Relaxed structures: Cmcm ZrSi2(010) on Fd-3m LaPt2(100)

9 cells of ZrSi2(010) on 4 of LaPt2(100), with [100] along [011]; the film is strained by +0.4% and −0.1% in the plane and +0.1% along its normal. The learned potential PET-MAD placed the film on the substrate, for up to three pairs of terminations. DFT then relaxed up to 6 Å on each side of the interface, with the rest of the substrate held and the rest of the film rigid, and the same atoms of each slab alone.

The interface (24 La, 48 Pt, 72 Si and 36 Zr atoms), relaxed in r2SCAN+rVV10:
180
Lattice="11.032 0 0 0 11.032 0 0 0 38.4" pbc="T T F"
La 5.508 0.01 6.67
La 11.024 0.01 6.67
La 5.508 5.526 6.67
La 11.024 5.526 6.67
Pt 1.435 2.755 7.619
Pt 4.078 2.763 7.616
Pt 6.951 2.755 7.619
Pt 9.594 2.763 7.616
Pt 1.435 8.27 7.619
Pt 4.078 8.279 7.616
Pt 6.951 8.27 7.619
Pt 9.594 8.279 7.616
La 2.753 0.004 8.567
La 8.269 0.004 8.567
La 2.753 5.52 8.567
La 8.269 5.52 8.567
Pt 5.51 1.363 9.486
Pt 11.026 1.363 9.486
Pt 0 4.152 9.489
Pt 5.516 4.152 9.489
Pt 5.51 6.879 9.486
Pt 11.026 6.879 9.486
Pt 0 9.668 9.489
Pt 5.516 9.668 9.489
La 2.759 2.763 10.504
La 8.275 2.763 10.504
La 2.759 8.279 10.504
La 8.275 8.279 10.504
Pt 1.385 0.001 11.462
Pt 4.141 0 11.47
Pt 6.901 0.001 11.462
Pt 9.657 0 11.47
Pt 1.385 5.517 11.462
Pt 4.141 5.516 11.47
Pt 6.901 5.517 11.462
Pt 9.657 5.516 11.47
La 0.013 2.79 12.471
La 5.503 2.788 12.47
La 5.527 8.26 12.48
La 11.022 8.26 12.481
Pt 2.757 1.38 13.392
Pt 8.274 1.367 13.39
Pt 8.273 4.145 13.359
Pt 2.757 4.171 13.419
Pt 2.757 6.889 13.413
Pt 8.274 6.879 13.375
Pt 2.757 9.654 13.418
Pt 8.274 9.661 13.402
La 5.534 0.02 14.379
La 11.016 0.022 14.379
La 0.065 5.549 14.487
La 5.449 5.546 14.483
Pt 6.866 2.815 15.234
Pt 9.681 2.816 15.234
Pt 1.386 2.754 15.279
Pt 4.13 2.751 15.278
Pt 6.908 8.208 15.276
Pt 9.638 8.209 15.28
Pt 1.342 8.265 15.311
Pt 4.171 8.265 15.31
La 8.271 5.345 16.468
La 2.758 10.991 16.529
La 8.274 0.109 16.627
La 2.757 5.823 16.771
Pt 0.034 1.422 17.205
Pt 5.482 1.42 17.205
Pt 5.547 9.691 17.165
Pt 11.001 9.695 17.164
Pt 5.562 4.089 17.282
Pt 10.983 4.092 17.284
Pt 5.867 7.031 17.53
Pt 10.657 7.038 17.55
Si 0.889 10.925 19.105
Si 4.633 10.925 19.105
Si 8.277 3.481 19.213
Si 6.306 5.348 19.235
Si 10.246 5.342 19.244
Si 8.283 7.223 19.156
Si 2.76 9.077 19.218
Si 2.761 1.663 19.254
Si 6.524 1.681 19.335
Si 10.028 1.679 19.336
Si 1.115 3.562 19.302
Si 4.408 3.56 19.304
Si 6.451 8.993 19.274
Si 10.108 8.997 19.28
Si 1.101 7.212 19.408
Si 4.42 7.212 19.407
Si 8.276 10.9 19.538
Si 2.76 5.373 19.616
Zr 8.277 5.369 21.34
Zr 0.906 1.685 21.428
Zr 4.616 1.685 21.428
Zr 8.278 9.001 21.437
Zr 0.915 9.07 21.444
Zr 4.609 9.07 21.442
Zr 8.277 1.735 21.505
Zr 4.608 5.369 21.549
Zr 0.915 5.368 21.551
Si 10.11 7.207 22.25
Si 2.761 10.895 22.236
Si 2.761 3.517 22.266
Si 6.441 3.539 22.262
Si 10.112 3.539 22.262
Si 2.761 7.224 22.267
Si 6.445 7.207 22.25
Si 6.455 10.885 22.256
Si 10.099 10.885 22.256
Si 2.762 1.694 23.799
Si 6.439 1.694 23.799
Si 10.116 1.694 23.799
Si 2.762 5.372 23.799
Si 6.439 5.372 23.799
Si 10.116 5.372 23.799
Si 2.762 9.049 23.799
Si 6.439 9.049 23.799
Si 10.116 9.049 23.799
Zr 0.922 3.534 24.598
Zr 4.6 3.534 24.598
Zr 8.277 3.534 24.598
Zr 0.922 7.211 24.598
Zr 4.6 7.211 24.598
Zr 8.277 7.211 24.598
Zr 0.922 10.889 24.598
Zr 4.6 10.889 24.598
Zr 8.277 10.889 24.598
Si 0.921 1.695 26.735
Si 4.598 1.695 26.735
Si 8.275 1.695 26.735
Si 2.762 3.531 26.738
Si 6.439 3.531 26.738
Si 10.117 3.531 26.738
Si 0.921 5.372 26.735
Si 4.598 5.372 26.735
Si 8.275 5.372 26.735
Si 2.762 7.208 26.738
Si 6.439 7.208 26.738
Si 10.117 7.208 26.738
Si 0.921 9.049 26.735
Si 4.598 9.049 26.735
Si 8.275 9.049 26.735
Si 2.762 10.885 26.738
Si 6.439 10.885 26.738
Si 10.117 10.885 26.738
Zr 2.76 1.693 28.849
Zr 6.437 1.693 28.849
Zr 10.114 1.693 28.849
Zr 2.76 5.37 28.849
Zr 6.437 5.37 28.849
Zr 10.114 5.37 28.849
Zr 2.76 9.048 28.849
Zr 6.437 9.048 28.849
Zr 10.114 9.048 28.849
Si 0.921 3.531 29.754
Si 4.598 3.531 29.754
Si 8.275 3.531 29.754
Si 0.921 7.209 29.754
Si 4.598 7.209 29.754
Si 8.275 7.209 29.754
Si 0.921 10.886 29.754
Si 4.598 10.886 29.754
Si 8.275 10.886 29.754
Si 0.918 1.695 31.442
Si 4.596 1.695 31.442
Si 8.273 1.695 31.442
Si 0.918 5.373 31.442
Si 4.596 5.373 31.442
Si 8.273 5.373 31.442
Si 0.918 9.05 31.442
Si 4.596 9.05 31.442
Si 8.273 9.05 31.442
Zr 2.755 3.534 31.779
Zr 6.432 3.534 31.779
Zr 10.109 3.534 31.779
Zr 2.755 7.212 31.779
Zr 6.432 7.212 31.779
Zr 10.109 7.212 31.779
Zr 2.755 10.889 31.779
Zr 6.432 10.889 31.779
Zr 10.109 10.889 31.779

The strained slab of Cmcm ZrSi2(010) alone (72 Si and 36 Zr atoms), relaxed in r2SCAN+rVV10:
108
Lattice="11.032 0 0 0 11.032 0 0 0 25.6" pbc="T T F"
Si 2.762 1.686 6.549
Si 6.439 1.686 6.549
Si 10.116 1.686 6.549
Si 0.923 3.525 6.545
Si 4.6 3.525 6.545
Si 8.278 3.525 6.545
Si 2.762 5.364 6.549
Si 6.439 5.364 6.549
Si 10.116 5.364 6.549
Si 0.923 7.202 6.545
Si 4.6 7.202 6.545
Si 8.278 7.202 6.545
Si 2.762 9.041 6.549
Si 6.439 9.041 6.549
Si 10.116 9.041 6.549
Si 0.923 10.88 6.545
Si 4.6 10.88 6.545
Si 8.278 10.88 6.545
Zr 0.923 1.686 8.783
Zr 4.6 1.686 8.783
Zr 8.278 1.686 8.783
Zr 0.923 5.364 8.783
Zr 4.6 5.364 8.783
Zr 8.278 5.364 8.783
Zr 0.923 9.041 8.783
Zr 4.6 9.041 8.783
Zr 8.278 9.041 8.783
Si 2.762 3.525 9.461
Si 6.439 3.525 9.461
Si 10.116 3.525 9.461
Si 2.762 7.203 9.461
Si 6.439 7.203 9.461
Si 10.116 7.203 9.461
Si 2.762 10.88 9.461
Si 6.439 10.88 9.461
Si 10.116 10.88 9.461
Si 2.762 1.686 11.046
Si 6.439 1.686 11.046
Si 10.117 1.686 11.046
Si 2.762 5.363 11.046
Si 6.439 5.363 11.046
Si 10.117 5.363 11.046
Si 2.762 9.04 11.046
Si 6.439 9.04 11.046
Si 10.117 9.04 11.046
Zr 0.923 3.526 11.845
Zr 4.6 3.526 11.845
Zr 8.277 3.526 11.845
Zr 0.923 7.203 11.845
Zr 4.6 7.203 11.845
Zr 8.277 7.203 11.845
Zr 0.923 10.88 11.845
Zr 4.6 10.88 11.845
Zr 8.277 10.88 11.845
Si 0.921 1.686 13.982
Si 4.598 1.686 13.982
Si 8.276 1.686 13.982
Si 2.762 3.522 13.985
Si 6.44 3.522 13.985
Si 10.117 3.522 13.985
Si 0.921 5.363 13.982
Si 4.598 5.363 13.982
Si 8.276 5.363 13.982
Si 2.762 7.199 13.985
Si 6.44 7.199 13.985
Si 10.117 7.199 13.985
Si 0.921 9.041 13.982
Si 4.598 9.041 13.982
Si 8.276 9.041 13.982
Si 2.762 10.877 13.985
Si 6.44 10.877 13.985
Si 10.117 10.877 13.985
Zr 2.76 1.685 16.096
Zr 6.437 1.685 16.096
Zr 10.115 1.685 16.096
Zr 2.76 5.362 16.096
Zr 6.437 5.362 16.096
Zr 10.115 5.362 16.096
Zr 2.76 9.039 16.096
Zr 6.437 9.039 16.096
Zr 10.115 9.039 16.096
Si 0.921 3.523 17.001
Si 4.598 3.523 17.001
Si 8.276 3.523 17.001
Si 0.921 7.2 17.001
Si 4.598 7.2 17.001
Si 8.276 7.2 17.001
Si 0.921 10.877 17.001
Si 4.598 10.877 17.001
Si 8.276 10.877 17.001
Si 0.919 1.687 18.689
Si 4.596 1.687 18.689
Si 8.273 1.687 18.689
Si 0.919 5.364 18.689
Si 4.596 5.364 18.689
Si 8.273 5.364 18.689
Si 0.919 9.041 18.689
Si 4.596 9.041 18.689
Si 8.273 9.041 18.689
Zr 2.755 3.526 19.026
Zr 6.433 3.526 19.026
Zr 10.11 3.526 19.026
Zr 2.755 7.203 19.026
Zr 6.433 7.203 19.026
Zr 10.11 7.203 19.026
Zr 2.755 10.881 19.026
Zr 6.433 10.881 19.026
Zr 10.11 10.881 19.026

The interface (24 La, 48 Pt, 72 Si and 36 Zr atoms), relaxed in r2SCAN+rVV10:
180
Lattice="11.032 0 0 0 11.032 0 0 0 40.32" pbc="T T F"
La 5.508 0.01 7.4
La 11.024 0.01 7.4
La 5.508 5.526 7.4
La 11.024 5.526 7.4
Pt 1.435 2.755 8.349
Pt 4.078 2.763 8.345
Pt 6.951 2.755 8.349
Pt 9.594 2.763 8.345
Pt 1.435 8.27 8.349
Pt 4.078 8.279 8.345
Pt 6.951 8.27 8.349
Pt 9.594 8.279 8.345
La 2.753 0.004 9.297
La 8.269 0.004 9.297
La 2.753 5.52 9.297
La 8.269 5.52 9.297
Pt 5.51 1.363 10.216
Pt 11.026 1.363 10.216
Pt 0 4.152 10.218
Pt 5.516 4.152 10.218
Pt 5.51 6.879 10.216
Pt 11.026 6.879 10.216
Pt 0 9.668 10.218
Pt 5.516 9.668 10.218
La 2.759 2.763 11.234
La 8.275 2.763 11.234
La 2.759 8.279 11.234
La 8.275 8.279 11.234
Pt 1.385 0.001 12.191
Pt 4.141 0 12.199
Pt 6.901 0.001 12.191
Pt 9.657 0 12.199
Pt 1.385 5.517 12.191
Pt 4.141 5.516 12.199
Pt 6.901 5.517 12.191
Pt 9.657 5.516 12.199
La 5.527 2.774 13.22
La 11.017 2.771 13.216
La 0.017 8.31 13.205
La 5.491 8.315 13.201
Pt 8.276 9.634 14.05
Pt 2.766 1.38 14.101
Pt 2.76 4.148 14.083
Pt 2.758 6.888 14.128
Pt 8.278 6.859 14.113
Pt 8.269 1.348 14.15
Pt 8.276 4.093 14.177
Pt 2.752 9.661 14.183
La 0.006 5.617 15.141
La 5.504 5.624 15.147
La 5.637 0.029 15.177
La 10.927 0.022 15.178
Pt 1.355 2.801 15.925
Pt 4.149 2.804 15.949
Pt 6.926 8.294 15.953
Pt 9.618 8.296 15.97
Pt 1.356 8.17 16.079
Pt 4.159 8.183 16.072
Pt 6.868 2.589 16.154
Pt 9.673 2.564 16.154
La 2.782 0.049 17.174
La 8.272 5.11 17.212
La 2.73 5.694 17.399
La 8.28 0.013 17.762
Pt 0.01 4.333 17.815
Pt 5.466 4.36 17.836
Pt 0.024 9.74 17.832
Pt 5.509 9.727 17.83
Pt 0.368 1.605 18.197
Pt 5.198 1.623 18.209
Pt 6.101 7.099 18.206
Pt 10.526 7.096 18.196
Si 8.313 7.363 19.247
Si 0.878 10.834 19.732
Si 4.731 10.844 19.737
Si 1.004 3.388 19.754
Si 4.633 3.375 19.818
Si 1.081 7.079 19.921
Si 4.533 7.071 19.934
Si 8.328 3.437 20.071
Zr 6.483 5.28 20.615
Zr 10.174 5.28 20.601
Zr 2.803 1.591 20.697
Zr 6.455 8.924 20.679
Zr 10.192 8.918 20.676
Zr 2.809 9.025 20.67
Zr 6.524 1.621 20.798
Zr 10.134 1.626 20.795
Zr 2.812 5.185 20.787
Si 8.326 10.75 20.798
Si 0.982 1.603 22.825
Si 4.636 1.604 22.823
Si 6.484 3.46 22.835
Si 10.168 3.462 22.835
Si 0.948 5.258 22.814
Si 4.67 5.259 22.817
Si 8.326 5.277 22.794
Si 2.809 7.126 22.818
Si 6.483 7.099 22.793
Si 10.166 7.095 22.791
Si 8.324 8.937 22.834
Si 0.975 8.953 22.803
Si 4.642 8.953 22.804
Si 2.807 10.796 22.826
Si 8.328 1.602 22.891
Si 2.809 3.397 22.859
Si 6.482 10.773 22.867
Si 10.169 10.774 22.865
Zr 0.971 3.432 24.983
Zr 4.648 3.432 24.983
Zr 8.326 3.432 24.983
Zr 0.971 7.109 24.983
Zr 4.648 7.109 24.983
Zr 8.326 7.109 24.983
Zr 0.971 10.787 24.983
Zr 4.648 10.787 24.983
Zr 8.326 10.787 24.983
Si 2.81 1.593 25.781
Si 6.487 1.593 25.781
Si 10.165 1.593 25.781
Si 2.81 5.271 25.781
Si 6.487 5.271 25.781
Si 10.165 5.271 25.781
Si 2.81 8.948 25.781
Si 6.487 8.948 25.781
Si 10.165 8.948 25.781
Si 2.812 3.434 27.319
Si 6.489 3.434 27.319
Si 10.167 3.434 27.319
Si 2.812 7.112 27.319
Si 6.489 7.112 27.319
Si 10.167 7.112 27.319
Si 2.812 10.789 27.319
Si 6.489 10.789 27.319
Si 10.167 10.789 27.319
Zr 0.973 1.597 28.119
Zr 4.65 1.597 28.119
Zr 8.327 1.597 28.119
Zr 0.973 5.274 28.119
Zr 4.65 5.274 28.119
Zr 8.327 5.274 28.119
Zr 0.973 8.951 28.119
Zr 4.65 8.951 28.119
Zr 8.327 8.951 28.119
Si 2.813 1.597 30.27
Si 6.49 1.597 30.27
Si 10.167 1.597 30.27
Si 0.973 3.435 30.265
Si 4.65 3.435 30.265
Si 8.327 3.435 30.265
Si 2.813 5.274 30.27
Si 6.49 5.274 30.27
Si 10.167 5.274 30.27
Si 0.973 7.112 30.265
Si 4.65 7.112 30.265
Si 8.327 7.112 30.265
Si 2.813 8.951 30.27
Si 6.49 8.951 30.27
Si 10.167 8.951 30.27
Si 0.973 10.79 30.265
Si 4.65 10.79 30.265
Si 8.327 10.79 30.265
Zr 2.81 3.433 32.382
Zr 6.487 3.433 32.382
Zr 10.165 3.433 32.382
Zr 2.81 7.11 32.382
Zr 6.487 7.11 32.382
Zr 10.165 7.11 32.382
Zr 2.81 10.787 32.382
Zr 6.487 10.787 32.382
Zr 10.165 10.787 32.382
Si 0.972 1.593 32.966
Si 4.649 1.593 32.966
Si 8.326 1.593 32.966
Si 0.972 5.271 32.966
Si 4.649 5.271 32.966
Si 8.326 5.271 32.966
Si 0.972 8.948 32.966
Si 4.649 8.948 32.966
Si 8.326 8.948 32.966

The strained slab of Cmcm ZrSi2(010) alone (72 Si and 36 Zr atoms), relaxed in r2SCAN+rVV10:
108
Lattice="11.032 0 0 0 11.032 0 0 0 25.92" pbc="T T F"
Si 1.097 3.494 6.568
Si 4.775 3.494 6.568
Si 8.452 3.494 6.568
Si 1.097 7.171 6.568
Si 4.775 7.171 6.568
Si 8.452 7.171 6.568
Si 1.097 10.848 6.568
Si 4.775 10.848 6.568
Si 8.452 10.848 6.568
Zr 2.936 1.655 7.126
Zr 6.614 1.655 7.126
Zr 10.291 1.655 7.126
Zr 2.936 5.332 7.126
Zr 6.614 5.332 7.126
Zr 10.291 5.332 7.126
Zr 2.936 9.009 7.126
Zr 6.614 9.009 7.126
Zr 10.291 9.009 7.126
Si 1.098 1.655 9.246
Si 4.775 1.655 9.246
Si 8.452 1.655 9.246
Si 1.098 5.332 9.246
Si 4.775 5.332 9.246
Si 8.452 5.332 9.246
Si 1.098 9.009 9.246
Si 4.775 9.009 9.246
Si 8.452 9.009 9.246
Si 2.936 3.493 9.253
Si 6.613 3.493 9.253
Si 10.291 3.493 9.253
Si 2.936 7.171 9.253
Si 6.613 7.171 9.253
Si 10.291 7.171 9.253
Si 2.936 10.848 9.253
Si 6.613 10.848 9.253
Si 10.291 10.848 9.253
Zr 1.097 3.494 11.393
Zr 4.775 3.494 11.393
Zr 8.452 3.494 11.393
Zr 1.097 7.171 11.393
Zr 4.775 7.171 11.393
Zr 8.452 7.171 11.393
Zr 1.097 10.848 11.393
Zr 4.775 10.848 11.393
Zr 8.452 10.848 11.393
Si 2.937 1.655 12.191
Si 6.614 1.655 12.191
Si 10.291 1.655 12.191
Si 2.937 5.332 12.191
Si 6.614 5.332 12.191
Si 10.291 5.332 12.191
Si 2.937 9.009 12.191
Si 6.614 9.009 12.191
Si 10.291 9.009 12.191
Si 2.938 3.496 13.729
Si 6.616 3.496 13.729
Si 10.293 3.496 13.729
Si 2.938 7.173 13.729
Si 6.616 7.173 13.729
Si 10.293 7.173 13.729
Si 2.938 10.85 13.729
Si 6.616 10.85 13.729
Si 10.293 10.85 13.729
Zr 1.099 1.658 14.528
Zr 4.776 1.658 14.528
Zr 8.454 1.658 14.528
Zr 1.099 5.335 14.528
Zr 4.776 5.335 14.528
Zr 8.454 5.335 14.528
Zr 1.099 9.013 14.528
Zr 4.776 9.013 14.528
Zr 8.454 9.013 14.528
Si 2.939 1.658 16.679
Si 6.616 1.658 16.679
Si 10.294 1.658 16.679
Si 1.099 3.496 16.675
Si 4.776 3.496 16.675
Si 8.454 3.496 16.675
Si 2.939 5.335 16.679
Si 6.616 5.335 16.679
Si 10.294 5.335 16.679
Si 1.099 7.174 16.675
Si 4.776 7.174 16.675
Si 8.454 7.174 16.675
Si 2.939 9.013 16.679
Si 6.616 9.013 16.679
Si 10.294 9.013 16.679
Si 1.099 10.851 16.675
Si 4.776 10.851 16.675
Si 8.454 10.851 16.675
Zr 2.936 3.494 18.792
Zr 6.614 3.494 18.792
Zr 10.291 3.494 18.792
Zr 2.936 7.172 18.792
Zr 6.614 7.172 18.792
Zr 10.291 7.172 18.792
Zr 2.936 10.849 18.792
Zr 6.614 10.849 18.792
Zr 10.291 10.849 18.792
Si 1.098 1.655 19.376
Si 4.775 1.655 19.376
Si 8.453 1.655 19.376
Si 1.098 5.332 19.376
Si 4.775 5.332 19.376
Si 8.453 5.332 19.376
Si 1.098 9.009 19.376
Si 4.775 9.009 19.376
Si 8.453 9.009 19.376

The interface (24 La, 48 Pt, 72 Si and 36 Zr atoms), relaxed in r2SCAN+rVV10:
180
Lattice="11.032 0 0 0 11.032 0 0 0 38.4" pbc="T T F"
Pt 1.718 2.746 6.534
Pt 7.234 2.746 6.534
Pt 1.718 8.261 6.534
Pt 7.234 8.261 6.534
La 2.91 0.008 6.843
La 8.426 0.008 6.843
La 2.91 5.524 6.843
La 8.426 5.524 6.843
Pt 5.426 1.399 8.051
Pt 10.942 1.399 8.051
Pt 5.442 4.11 8.06
Pt 10.959 4.11 8.06
Pt 5.426 6.915 8.051
Pt 10.942 6.915 8.051
Pt 5.442 9.626 8.06
Pt 10.959 9.626 8.06
La 2.848 2.764 9.022
La 8.364 2.764 9.022
La 2.848 8.28 9.022
La 8.364 8.28 9.022
Pt 1.368 0.005 9.947
Pt 6.884 0.005 9.947
Pt 1.368 5.521 9.947
Pt 6.884 5.521 9.947
Pt 4.111 5.514 9.974
Pt 9.627 5.514 9.974
Pt 4.111 11.03 9.974
Pt 9.627 11.03 9.974
La 0.047 2.755 10.939
La 5.563 2.755 10.939
La 0.047 8.271 10.939
La 5.563 8.271 10.939
Pt 2.758 1.379 11.923
Pt 8.274 1.379 11.923
Pt 2.758 4.137 11.923
Pt 8.274 4.137 11.923
Pt 2.758 6.895 11.923
Pt 8.274 6.895 11.923
Pt 2.758 9.653 11.923
Pt 8.274 9.653 11.923
La 0.034 5.514 12.886
La 5.427 11.03 12.936
La 5.558 5.515 12.952
La 0.035 11.03 12.954
Pt 1.359 2.708 13.841
Pt 6.878 2.782 13.833
Pt 9.64 2.763 13.836
Pt 6.878 8.249 13.833
Pt 1.359 8.322 13.841
Pt 9.64 8.267 13.836
Pt 4.096 2.748 13.872
Pt 4.096 8.282 13.872
La 2.8 5.514 14.718
La 8.409 5.515 14.847
La 8.206 11.03 14.751
La 2.755 11.03 15.074
Pt 5.51 1.359 15.733
Pt 0.002 4.157 15.723
Pt 0.002 6.872 15.723
Pt 5.51 9.671 15.734
Pt 10.989 1.354 15.765
Pt 5.556 4.095 15.77
Pt 5.556 6.935 15.77
Pt 10.988 9.675 15.765
La 2.601 3.09 16.823
La 2.6 7.937 16.824
La 8.306 2.597 16.887
La 8.307 8.432 16.887
Si 6.604 5.515 17.336
Pt 6.267 11.031 17.914
Pt 10.04 11.031 17.901
Pt 0.002 5.515 18.096
Pt 4.358 5.514 18.084
Si 8.736 5.514 18.607
Si 2.245 5.514 19.198
Si 6.255 1.923 19.417
Si 0.721 3.545 19.352
Si 4.453 3.505 19.379
Si 0.721 7.484 19.352
Si 4.453 7.524 19.379
Si 6.255 9.106 19.416
Si 4.317 11.03 19.392
Si 2.596 1.844 19.458
Si 9.926 1.891 19.509
Si 9.926 9.138 19.509
Si 2.596 9.185 19.458
Si 0.839 11.03 19.466
Si 8.133 11.03 19.463
Si 8.035 3.536 19.651
Si 8.035 7.492 19.651
Zr 4.372 5.514 21.425
Zr 0.761 5.514 21.482
Zr 0.744 1.84 21.612
Zr 4.405 1.834 21.607
Zr 8.099 5.514 21.614
Zr 0.744 9.189 21.612
Zr 4.405 9.194 21.607
Zr 8.094 1.799 21.676
Zr 8.094 9.23 21.676
Si 2.579 3.693 22.343
Si 6.226 3.704 22.305
Si 9.941 3.693 22.334
Si 2.579 7.336 22.343
Si 6.226 7.325 22.305
Si 9.941 7.336 22.334
Si 2.576 11.03 22.364
Si 6.228 11.03 22.351
Si 9.957 11.03 22.358
Si 2.574 1.837 23.894
Si 6.252 1.837 23.894
Si 9.929 1.837 23.894
Si 2.574 5.514 23.894
Si 6.252 5.514 23.894
Si 9.929 5.514 23.894
Si 2.574 9.192 23.894
Si 6.252 9.192 23.894
Si 9.929 9.192 23.894
Zr 0.735 -0.001 24.694
Zr 4.412 -0.001 24.694
Zr 8.089 -0.001 24.694
Zr 0.735 3.677 24.694
Zr 4.412 3.677 24.694
Zr 8.089 3.677 24.694
Zr 0.735 7.354 24.694
Zr 4.412 7.354 24.694
Zr 8.089 7.354 24.694
Si 0.733 1.837 26.83
Si 4.411 1.837 26.83
Si 8.088 1.837 26.83
Si 2.575 3.673 26.833
Si 6.252 3.673 26.833
Si 9.929 3.673 26.833
Si 0.733 5.515 26.83
Si 4.411 5.515 26.83
Si 8.088 5.515 26.83
Si 2.575 7.351 26.833
Si 6.252 7.351 26.833
Si 9.929 7.351 26.833
Si 0.733 9.192 26.83
Si 4.411 9.192 26.83
Si 8.088 9.192 26.83
Si 2.575 11.028 26.833
Si 6.252 11.028 26.833
Si 9.929 11.028 26.833
Zr 2.572 1.836 28.944
Zr 6.25 1.836 28.944
Zr 9.927 1.836 28.944
Zr 2.572 5.513 28.944
Zr 6.25 5.513 28.944
Zr 9.927 5.513 28.944
Zr 2.572 9.191 28.944
Zr 6.25 9.191 28.944
Zr 9.927 9.191 28.944
Si 0.733 3.674 29.849
Si 4.411 3.674 29.849
Si 8.088 3.674 29.849
Si 0.733 7.351 29.849
Si 4.411 7.351 29.849
Si 8.088 7.351 29.849
Si 0.733 11.029 29.849
Si 4.411 11.029 29.849
Si 8.088 11.029 29.849
Si 0.731 1.838 31.537
Si 4.408 1.838 31.537
Si 8.085 1.838 31.537
Si 0.731 5.515 31.537
Si 4.408 5.515 31.537
Si 8.085 5.515 31.537
Si 0.731 9.193 31.537
Si 4.408 9.193 31.537
Si 8.085 9.193 31.537
Zr 2.567 0 31.874
Zr 6.245 0 31.874
Zr 9.922 0 31.874
Zr 2.567 3.677 31.874
Zr 6.245 3.677 31.874
Zr 9.922 3.677 31.874
Zr 2.567 7.355 31.874
Zr 6.245 7.355 31.874
Zr 9.922 7.355 31.874
